Relaxed structures: InP/Al0.75Ga0.25As0.5Sb0.5 on InP(001)

Each layer is strained to the substrate's lattice, and an alloy is one quasirandom cell.

A superlattice of the two layers (Al18As12Ga6In24P24Sb12), relaxed in r2SCAN:
96
Lattice="8.3226 0 0 0 8.3226 0 0 0 35.4072" pbc="T T T"
In 4.163 4.228 0.667
In 8.313 4.168 0.743
In 4.137 8.264 0.703
In 0.02 8.314 0.783
P 2.097 4.175 2.181
P 6.218 4.178 2.187
P 2.1 8.309 2.232
P 6.219 8.31 2.19
In 2.099 2.094 3.666
In 6.219 2.083 3.655
In 2.082 6.229 3.696
In 6.237 6.244 3.685
P 8.318 2.084 5.118
P 4.162 2.085 5.158
P 4.162 6.239 5.164
P 8.319 6.239 5.155
In 4.16 0.001 6.628
In 8.322 0.009 6.613
In 4.162 4.16 6.634
In 8.32 4.152 6.618
P 2.076 0.002 8.097
P 6.244 0.002 8.096
P 2.076 4.159 8.099
P 6.245 4.159 8.097
In 2.08 2.08 9.576
In 6.242 2.082 9.571
In 2.079 6.242 9.572
In 6.242 6.24 9.567
P 4.164 2.084 11.045
P 8.32 2.083 11.045
P 4.164 6.238 11.049
P 8.319 6.238 11.044
In 4.174 0.003 12.515
In 0 4.161 12.524
In 4.163 4.157 12.53
In 8.311 8.322 12.508
P 2.078 0.002 13.96
P 6.247 0.004 14.005
P 2.078 4.155 14.003
P 6.247 4.156 14.007
In 2.084 6.263 15.441
In 2.068 2.055 15.457
In 6.256 2.08 15.494
In 6.244 6.242 15.473
P 4.146 2.065 16.944
P 4.15 6.253 16.942
P 0.019 2.067 16.996
P 0.018 6.256 16.954
Al 4.086 4.157 18.149
Ga 4.158 0 18.218
Al 0.086 4.181 18.185
Al 0.01 8.302 18.238
As 2.104 4.186 19.598
As 2.096 8.303 19.599
As 6.231 8.298 19.6
Sb 6.229 4.169 19.67
Al 2.093 2.081 20.914
Al 2.165 6.25 21.008
Ga 6.239 1.947 21.064
Al 6.139 6.371 21.137
As 4.113 6.291 22.536
Sb 0.048 2.031 22.568
Sb 4.125 2.052 22.578
Sb 0.032 6.287 22.572
Ga 4.158 4.286 23.978
Al 8.319 4.159 24.095
Ga 4.061 8.216 24.09
Al 0.134 8.318 24.227
Sb 2.124 4.187 25.626
Sb 6.192 4.203 25.63
As 2.136 8.276 25.641
Sb 6.207 8.289 25.624
Al 2.2 1.957 27.058
Al 6.099 2.077 27.174
Al 2.097 6.346 27.166
Al 6.235 6.254 27.281
As 4.108 2.044 28.605
Sb 0.028 2.053 28.579
As 0.042 6.287 28.583
As 4.127 6.274 28.593
Al 4.047 4.166 29.911
Al 0.129 4.284 30.005
Ga 4.153 8.311 30.028
Al 0.005 8.216 30.116
As 2.123 4.21 31.444
Sb 6.216 4.192 31.412
As 6.209 8.273 31.444
As 2.109 8.283 31.452
Al 2.084 2.083 32.745
Ga 6.248 1.983 32.837
Al 2.2 6.251 32.894
Al 6.102 6.332 32.97
Sb 0.024 2.06 34.367
Sb 4.146 2.066 34.356
Sb 0.007 6.261 34.364
As 4.131 6.264 34.414
